Relaxed structures: amorphous C48B42H10 at 1.727 g/cm³

A learned potential made each cell by melting and quenching, and DFT then relaxed it at 0 K.

A cell of the glass, at a fixed density (B45C52H11), relaxed in r2SCAN+rVV10:
108
Lattice="10.2565 0 0 0 10.2565 0 0 0 10.2565" pbc="T T T"
C 7.276 7.999 0.102
C 4.19 2.835 0.2
C 4.82 5.523 0.402
C 1.612 9.893 0.377
B 4.247 10.076 0.471
H 6.399 0.071 0.905
C 2.674 0.475 0.898
C 5.511 0.704 0.876
C 9.903 8.307 1.022
C 7.559 7.375 1.333
B 0.696 9.314 1.521
C 5.503 5.431 1.599
C 4.375 2.915 1.703
C 8.909 7.654 1.876
B 5.095 1.577 2.075
H 3.401 2.917 2.231
B 6.601 6.383 2.181
B 5.058 4.16 2.385
C 2.607 0.396 2.474
H 1.186 7.307 2.535
B 1.302 9.993 3.007
C 9.358 7.152 3.124
C 0.538 7.155 3.397
B 3.518 0.826 3.621
C 5.093 1.371 3.567
C 6.911 6.198 3.729
H 0.273 1.975 3.764
H 0.388 3.822 3.835
H 3.423 6.698 3.83
C 5.284 3.966 3.934
H 8.299 0.111 4.036
B 8.418 6.364 4.086
C 10.143 2.91 4.159
H 6.563 7.156 4.194
C 5.255 2.583 4.299
B 6.312 5.015 4.588
C 2.789 6.328 4.639
B 1.261 6.526 4.57
C 0.968 9.737 4.605
B 0.637 8.223 4.673
B 5.051 0.289 4.847
C 9.071 2.949 4.984
C 8.43 0.119 5.141
C 3.357 0.593 5.138
B 8.17 1.702 5.427
B 4.687 4.746 5.402
C 8.903 5.656 5.395
C 8.469 4.192 5.528
C 3.24 5.293 5.49
B 2.299 9.807 5.539
B 9.921 9.96 5.532
C 5.533 2.003 5.577
C 5.818 9.499 5.695
B 7.347 9.338 5.808
B 7.084 3.846 5.927
B 0.071 5.844 5.96
C 0.747 7.327 5.972
B 2.429 7.327 6.018
B 4.295 1.297 6.163
C 6.829 2.298 6.165
C 5.943 4.916 6.196
B 2.291 4.658 6.57
C 0.772 4.751 6.745
B 8.266 6.516 6.691
B 3.175 8.826 6.789
C 7.692 8.054 6.912
B 4.949 9.008 6.861
C 10.052 9.475 7.082
B 0.331 8.049 7.342
C 0.044 3.848 7.538
B 6.491 5.542 7.527
B 3.217 7.276 7.508
B 8.563 9.197 7.597
C 4.363 1.344 7.72
B 6.82 2.225 7.717
C 2.975 3.966 7.738
B 6.262 7.874 7.66
B 8.736 4.037 7.814
C 0.702 0.112 7.929
C 0.736 2.611 7.921
C 8.031 5.504 7.905
B 2.276 10.218 7.87
B 2.293 2.625 8.033
C 0.045 1.417 8.118
C 5.562 6.56 8.232
C 4.027 6.236 8.304
C 3.092 1.273 8.436
C 5.612 1.526 8.429
B 6.441 0.119 8.533
B 8.795 1.373 8.519
C 8.024 2.767 8.524
C 3.788 4.757 8.496
B 3.04 8.767 8.545
C 5.594 9.083 8.463
C 7.989 10.247 8.724
H 8.159 5.989 8.883
C 0.579 7.888 8.92
B 1.396 9.396 9.197
H 1.126 7.034 9.332
H 7.658 3.007 9.538
B 5.971 7.844 9.484
B 4.401 8.732 9.634
B 8.345 8.919 9.617
B 4.662 6.759 9.704
C 9.75 8.315 9.842
B 4.229 4.276 9.881
B 5.255 1.751 9.959
B 3.208 1.574 10.055

A cell of the glass, at a fixed density (B47C53H11), relaxed in r2SCAN+rVV10:
111
Lattice="10.3579 0 0 0 10.3579 0 0 0 10.3579" pbc="T T T"
B 0.144 7.257 0.032
B 9.992 2.019 0.087
H 4.56 7.797 0.066
B 0.268 4.623 0.168
C 7.813 8.514 0.206
C 2.273 2.045 0.398
H 3.538 9.424 0.462
C 6.386 8.829 0.611
C 9.994 9.852 0.746
C 9.255 0.775 0.805
B 9.339 8.471 0.76
B 1.105 9.3 0.769
C 0.011 3.301 0.94
C 0.679 5.992 0.904
B 2.167 5.359 1.085
B 1.654 3.213 1.212
B 3.522 1.497 1.297
B 5.718 10.04 1.364
B 3.967 10.101 1.355
B 8.058 1.303 1.653
H 6.496 3.786 1.699
H 8.851 6.26 1.819
B 9.941 6.783 1.828
C 6.59 0.775 2.074
C 8.17 2.77 2.249
C 2.414 4.281 2.237
C 1.697 9.28 2.209
C 4.322 2.356 2.372
B 9.593 3.412 2.367
C 2.855 10.122 2.508
C 6.809 3.231 2.622
C 5.836 1.98 2.739
B 3.902 3.842 2.69
H 6.857 0.055 2.896
C 10.27 7.659 3.123
C 0.932 8.665 3.25
B 1.442 4.367 3.533
C -0.001 3.941 3.599
C 2.771 0.527 3.707
B 3.352 1.952 3.721
H 5.846 1.747 3.811
B 6.351 4.257 3.756
C 4.866 4.586 3.806
C 9.789 7.355 4.551
C 1.159 9.009 4.649
H 9.989 6.266 4.667
C 7.315 4.734 4.925
B 1.927 10.329 4.872
C 3.17 2.97 4.95
B 0.479 3.978 4.963
B 2.432 4.462 5.021
B 4.608 5.623 5.002
B 4.609 3.594 5.063
C 7.205 6.182 5.215
C 5.826 6.575 5.381
B 8.316 7.302 5.419
C 0.365 8.15 5.424
C 7.815 3.615 5.683
C 3.229 5.654 5.805
H 9.541 0.686 5.903
C 5.522 7.868 5.997
C 6.783 2.637 6.063
B 9.15 2.891 6.135
C 1.927 0.803 6.197
C 5.414 2.868 6.15
B 3.055 2.079 6.286
B 7.379 1.217 6.388
C 0.288 3.314 6.397
B 3.055 7.169 6.433
B 6.662 8.814 6.372
C 8.925 1.389 6.492
B 1.299 2.13 6.494
C 4.264 8.206 6.488
C 8.139 8.33 6.614
C 6.482 10.351 6.667
C 0.349 7.891 6.847
C 4.563 1.969 7.04
B 5.031 0.387 7.092
H 2.312 2.761 7.154
B 2.691 0.132 7.312
C 4.01 9.482 7.278
B 3.213 5.444 7.405
B 1.746 7.683 7.372
B 7.8 9.615 7.401
B 9.356 7.768 7.507
B 9.411 1.07 8.005
B 0.24 3.352 8.063
H 6.524 5.277 8.248
B 3.927 2.733 8.339
C 3.486 4.267 8.508
B 3.137 9.346 8.587
C 8.451 10.349 8.632
B 1.986 5.033 8.668
B 2.789 6.549 8.691
B 4.335 5.634 8.832
C 5.852 5.922 8.822
B 9.886 5.866 8.804
C 2.53 0.427 8.866
H 7.639 0.715 8.875
C 0.068 1.938 8.854
C 0.402 4.67 8.873
C 9.05 7.042 8.94
C 2.253 8.07 8.97
B 3.241 1.683 9.491
C 6.417 6.974 9.517
B 1.462 1.266 9.59
C 7.791 7.419 9.644
B 3.047 5.358 9.942
C 1.337 8.23 10.017
B 8.769 9.817 10.053
C 5.632 7.883 10.333

A cell of the glass, at a fixed density (B45C52H11), relaxed in r2SCAN+rVV10:
108
Lattice="10.2565 0 0 0 10.2565 0 0 0 10.2565" pbc="T T T"
C 0.537 4.318 0.005
C 4.216 9.147 0.042
C 3.079 8.226 0.326
C 7.085 0.712 0.417
C 0.915 5.826 0.423
B 1.809 3.488 0.5
C 9.356 3.833 0.532
C 3.091 4.375 0.46
B 2.481 5.789 0.612
B 7.578 6.23 0.682
B 9.125 7.028 0.769
B 8.367 1.268 1.038
H 2.357 8.855 0.983
C 9.352 2.391 1.075
C 3.28 6.987 1.107
C 1.756 2.14 1.211
C 6.613 9.795 1.196
B 8.79 5.141 1.313
B 5.073 9.513 1.289
B 0.372 1.501 1.359
C 10.178 6.206 1.557
C 7.676 9.075 1.786
B 3.792 4.139 1.879
B 7.683 7.499 1.86
B 8.965 10.025 1.892
C 2.833 1.659 1.961
C 0.165 0.105 2.111
C 3.915 2.601 2.346
C 4.006 6.801 2.305
B 2.782 0.147 2.44
B 7.57 5.883 2.399
B 9.214 1.442 2.542
C 1.413 9.746 2.541
C 4.283 5.398 2.672
C 4.281 9.66 2.689
B 9.63 5.703 2.9
H 1.307 8.715 2.899
C 4.945 2.104 3.162
B 4.364 8.088 3.152
B 6.943 4.506 3.331
B 4.86 0.568 3.625
B 6.047 3.087 3.649
B 5.288 5.016 3.763
C 8.869 2.085 3.927
B 6.806 5.963 4.027
B 7.672 3.224 4.104
H 7.835 8.797 4.192
H 9.813 2.443 4.373
C 9.654 5.193 4.373
C 4.827 7.719 4.739
B 8.013 4.826 4.807
C 5.521 6.29 4.91
H 1.974 9.311 4.908
B 7.839 1.771 4.963
B 5.76 9.002 4.998
C 5.14 0.212 5.173
B 0.55 4.846 5.171
C 7.316 8.866 5.157
B 4.348 5.019 5.357
C 3.508 7.897 5.381
H 4.467 2.854 5.452
C 2.791 9.189 5.635
C 2.907 5.567 5.661
B 3.727 0.117 5.774
B 6.961 5.812 5.843
C 2.716 6.896 5.955
C 1.819 4.563 6.087
C 4.314 3.652 6.216
B 7.805 9.882 6.226
B 5.877 1.02 6.301
C 7.437 1.127 6.291
H 9.892 2.764 6.345
B 7.721 7.975 6.349
B 2.735 3.288 6.413
C 2.337 1.866 6.888
C 7.241 6.705 7.023
C 3.494 1 7.127
B 0.91 1.218 7.129
B 1.883 7.472 7.12
C 2.135 9.03 7.113
C 0.914 9.96 7.243
C 9.791 2.175 7.28
B 5.282 3.012 7.322
H 0.125 6.648 7.292
B 9.854 9.442 7.255
B 8.24 1.818 7.432
C 8.503 8.957 7.378
C 4.897 1.492 7.46
B 1.234 4.934 7.656
B 3.244 9.873 7.939
C 1.014 6.468 7.96
C 6.493 3.431 8.192
C 7.48 6.834 8.416
C 9.984 3.017 8.487
B 8.507 8.009 8.656
B 5.347 0.723 8.753
C 7.468 2.323 8.804
C 0.642 3.999 8.763
B 6.714 4.656 8.882
C 4.292 9.841 9.102
B 0.499 6.737 9.402
C 6.637 1.209 9.47
B 8.803 2.98 9.536
C 7.108 5.957 9.475
C 9.602 7.777 9.727
H 2.514 8.023 9.666
H 3.885 4.159 9.982
H 10.192 8.677 9.994

A cell of the glass, at a fixed density (B47C53H11), relaxed in r2SCAN+rVV10:
111
Lattice="10.3579 0 0 0 10.3579 0 0 0 10.3579" pbc="T T T"
B 3.666 0.406 0.035
B 1.175 5.698 0.337
C 5.235 0.37 0.398
C 4.128 6.709 0.421
C 2.783 3.478 0.456
C 2.5 4.865 0.711
C 9.706 7.483 0.806
C 4.71 7.966 0.901
H 1.668 0.48 1.008
C 2.704 0.724 1.304
C 3.465 5.826 1.286
C 0.267 6.503 1.302
C 7.593 9.18 1.336
B 2.633 2.34 1.577
H 6.54 4.146 1.594
B 8.441 7.915 1.57
B 5.699 0.584 1.918
C 6.628 9.713 2.323
C 7.737 6.839 2.371
B 5.014 8.234 2.44
H 10.091 0.139 2.466
H 7.754 2.309 2.484
C 6.978 4.339 2.582
B 8.135 5.38 2.603
B 0.382 5.654 2.629
C 2.901 0.071 2.744
H 1.002 2.433 2.75
B 3.212 5.394 2.765
B 4.546 3.038 2.957
H 8.567 7.403 2.983
C 5.203 1.638 3.104
C 2.055 2.514 3.111
C 9.852 9.679 3.15
C 4.408 4.479 3.206
B 6.407 7.169 3.16
C 7.517 3.04 3.292
C 9.434 4.918 3.322
C 1.782 5.322 3.333
B 5.841 5.051 3.433
B 3.781 9.196 3.372
H 8.801 9.569 3.392
B 6.333 8.862 3.594
C 0.437 8.899 3.703
B 4.12 0.62 3.766
B 8.972 3.447 3.759
B 1.882 9.541 3.762
B 2.432 1.124 3.881
H 9.783 1.463 3.866
B 1.872 3.853 3.947
B 6.416 2.208 4.157
C 9.689 2.341 4.523
C 6.255 6.188 4.534
B 9.93 5.856 4.585
B 1.448 6.308 4.642
B 0.022 7.678 4.681
B 7.072 7.722 4.719
B 2.937 8.659 5.001
B 4.44 9.68 4.992
B 8.799 7.208 5.106
B 3.375 0.977 5.422
B 7.651 6.029 5.438
C 2.622 7.131 5.403
C 1.935 10.199 5.37
B 0.504 2.595 5.478
C 1.484 3.808 5.473
B 5.873 8.787 5.503
B 5.505 6.986 5.625
C 0.634 5.096 5.689
B 9.055 1.645 5.794
C 6.407 1.896 5.762
B 0.501 10.345 6.2
C 7.637 1.329 6.325
C 10.06 7.927 6.308
B 3.244 9.82 6.282
C 3.754 2.26 6.376
B 2.864 3.621 6.38
H 7.578 5.364 6.428
B 3.416 6.395 6.46
H 6.357 9.293 6.468
C 0.073 1.558 6.568
C 5.271 1.985 6.677
C 9.869 9.323 6.761
C 4.926 7.014 6.942
C 0.401 5.574 6.955
C 3.412 4.957 7.175
C 10.258 6.905 7.278
C 7.675 0.571 7.553
C 0.755 1.063 7.649
C 3.5 9.792 7.838
B 2.795 2.423 7.89
B 8.803 9.78 7.922
C 5.463 1.538 8.006
B 2.242 4.1 8.063
C 0.808 4.787 8.182
C 4.461 7.349 8.174
C 1.88 1.196 8.315
H 0.091 3.956 8.326
C 6.561 0.738 8.405
C 3.685 4.874 8.577
B 4.37 8.833 8.647
C 2.957 0.324 8.798
B 10.349 7.066 8.803
B 4.21 1.704 8.911
B 3.34 3.412 9.331
C 0.703 5.768 9.285
B 4.027 6.29 9.257
C 8.723 9.079 9.419
B 6.491 0.09 9.814
C 9.654 8.021 9.799
B 4.848 9.158 10.247
C 7.695 9.612 10.341

A cell of the glass, at a fixed density (B45C52H11), relaxed in r2SCAN+rVV10:
108
Lattice="10.2565 0 0 0 10.2565 0 0 0 10.2565" pbc="T T T"
C 5.056 9.666 0.007
B 8.1 2.175 0.063
B 6.583 9.2 0.101
B 2.078 2.332 0.293
H 6.527 4.404 0.318
C 4.677 7.21 0.275
C 9.429 6.856 0.448
H 0.801 9.18 0.524
C 10.171 3.848 0.743
C 6.076 3.518 0.778
B 0.712 7.152 0.821
C 3.207 1.389 0.919
C 6.769 2.334 0.871
B 10.059 5.434 0.986
B 4.305 8.644 0.977
C 1.313 3.444 1.101
B 4.624 3.443 1.325
C 3.737 4.725 1.263
B 2.2 4.777 1.328
C 7.035 8.235 1.28
B 8.211 7.133 1.395
B 5.794 7.254 1.395
B 5.818 1.3 1.63
C 1.233 5.941 1.632
C 4.351 2.004 1.906
B 2.974 1.073 2.514
C 3.926 8.774 2.47
C 6.114 0.197 2.589
B 4.282 5.285 2.61
C 8.072 6.126 2.64
C 5.355 6.436 2.644
B 7.111 9.26 2.601
H 0.872 1.004 2.741
B 1.293 3.147 2.69
B 0.492 5.478 2.914
C 1.586 1.721 3.189
C 9.171 5.468 3.208
B 6.651 5.729 3.221
B 4.161 7.43 3.202
B 4.935 1.272 3.286
C 3.408 9.948 3.31
B 5.066 9.649 3.523
C 1.108 4.308 3.835
C 3.925 4.502 3.898
H 8.573 8.119 3.926
C 8.017 9.068 3.864
H 8.8 9.846 3.853
C 6.564 4.43 4.073
B 5.215 3.666 4.243
C 9.003 4.412 4.214
B 2.558 3.933 4.351
C 3.513 7.09 4.525
C 5.155 2.154 4.643
C 10.187 3.801 4.643
C 7.736 3.866 4.575
B 1.561 1.577 4.757
B 2.651 9.594 4.805
H 6.724 0.725 4.99
B 3.765 5.619 4.984
C 5.566 8.984 4.952
C 2.521 8.024 5.152
B 7.173 9.189 5.195
C 1.355 0.132 5.327
B 7.737 2.496 5.293
B 4.9 7.598 5.286
C 6.41 1.695 5.39
B 3.859 1.766 5.44
C 2.643 2.819 5.474
C 10.222 2.686 5.617
C 9.067 1.876 5.81
C 1.538 7.537 5.995
C 0.315 9.869 6.119
C 3.626 0.395 6.17
H 1.57 6.461 6.208
B 4.788 9.621 6.202
B 9.225 0.377 6.285
H 6.193 1.474 6.447
B 1.351 2.427 6.371
C 4.15 5.528 6.462
C 4.961 6.687 6.558
C 7.873 9.656 6.601
B 0.457 8.408 6.672
B 2.907 3.328 7.095
B 2.888 0.705 7.539
C 3.657 4.689 7.501
H 9.188 6.983 7.517
C 5.366 9.157 7.61
B 5.145 7.599 7.706
B 6.822 9.669 7.692
C 2.082 2.123 7.775
C 9.68 7.901 7.899
B 8.506 8.944 7.878
H 2.345 7.903 8.198
H 9.781 1.876 8.358
C 3.907 5.294 8.786
B 4.526 9.564 8.806
C 3.049 10.063 8.856
B 2.191 8.74 9.043
C 1.457 2.256 9.126
B 4.558 6.663 9.124
C 7.587 9.652 9.12
C 0.083 2.272 9.214
B 10.057 7.706 9.439
B 7.95 0.716 9.514
C 1.12 8.357 10.107
B 3.707 0.34 10.19
C 9.471 2.889 10.208
B 3.942 5.502 10.207

A cell of the glass, at a fixed density (B47C53H11), relaxed in r2SCAN+rVV10:
111
Lattice="10.3579 0 0 0 10.3579 0 0 0 10.3579" pbc="T T T"
C 1.153 1.96 0.347
B 9.889 6.423 0.37
C 4.715 7.548 0.391
B 6.085 8.181 0.389
B 8.453 7.245 0.583
B 5.009 1.945 0.789
C 3.586 2.396 1.019
C 2.291 7.676 1.034
C 3.676 8.213 1.041
C 6.523 9.605 1.026
B 9.996 9.119 1.126
C 3.852 9.534 1.63
B 5.213 10.261 1.58
B 0.921 2.611 1.661
B 1.226 8.668 1.72
C 0.085 6.243 1.81
C 8.781 8.247 1.792
H 9.622 3.815 1.933
B 1.692 6.58 2.039
B 7.345 8.776 2.091
C 5.562 1.427 2.22
C 3.178 2.119 2.316
B 2.575 10.013 2.278
C 0.164 3.625 2.547
B 1.937 1.275 2.571
B 0.708 5.139 2.712
B 9.639 7.292 2.715
B 6.616 0.884 3.031
H 4.319 7.005 3.048
B 4.509 2.19 3.111
C 1.712 8.926 3.324
C 6.679 8.332 3.427
C 1.777 5.963 3.475
H 6.821 7.253 3.58
B 1.085 7.446 3.611
H 7.666 3.182 3.66
C 1.099 1.071 3.863
B 9.975 2.964 3.887
C 4.201 7.599 3.95
H 4.769 2.795 4.108
B 5.296 8.718 4.081
C 7.394 0.407 4.207
B 2.949 8.419 4.232
B 0.949 9.967 4.184
C 8.5 2.867 4.297
C 10.016 7.407 4.26
H 2.275 3.237 4.417
B 7.391 9.19 4.491
B 8.527 1.316 4.694
C 0.301 1.816 4.696
H 9.776 6.423 4.683
B 2.443 5.536 4.811
H 4.416 6.969 4.828
C 2.536 4.032 5.097
B 9.477 8.552 5.14
C 5.133 9.861 5.157
B 6.253 0.545 5.385
C 10.348 9.801 5.363
C 9.774 0.902 5.612
H 7.717 7.389 5.607
C 8.007 8.442 5.69
C 2.838 8.974 5.695
B 8.297 3.188 5.78
C 4.002 9.872 5.99
B 1.448 4.768 6.183
B 1.384 9.356 6.204
C 2.454 6.185 6.279
C 2.76 3.77 6.486
C 0.02 4.531 6.46
C 6.336 1.522 6.619
C 7.169 2.756 6.712
C 9.151 4.285 6.665
B 2.257 7.776 6.66
C 3.849 0.623 6.922
B 8.345 8.785 7.139
B 9.553 0.773 7.237
C 2.755 5.056 7.205
C 2.573 1.043 7.263
B 4.978 1.645 7.355
B 2.69 2.573 7.509
C 8.074 4.771 7.526
C 7.005 3.828 7.609
B 1.364 0.176 7.653
B 1.144 8.635 7.708
B 7.124 0.801 7.883
H 2.412 8.136 7.946
C 8.419 10.22 7.885
H 0.681 2.219 8.002
C 8.764 7.544 8.028
B 8.013 6.14 8.138
C 0.28 1.229 8.264
B 5.747 4.054 8.534
B 10.337 7.626 8.461
C 4.777 2.724 8.615
B 2.943 4.697 8.74
C 3.187 3.085 8.903
C 6.877 6.199 9.221
C 6.591 1.053 9.31
C 5.694 5.441 9.295
B 8.262 8.248 9.298
C 8.595 9.793 9.422
C 0.488 6.748 9.589
C 5.524 1.861 9.683
B 0.232 1.018 9.838
C 3.05 5.765 9.757
B 4.499 6.187 10.016
C 7.171 7.362 10.067
B 2.571 2.51 10.244
B 1.929 6.73 10.158
B 7.222 10.335 10.223
C 9.71 10.139 10.305
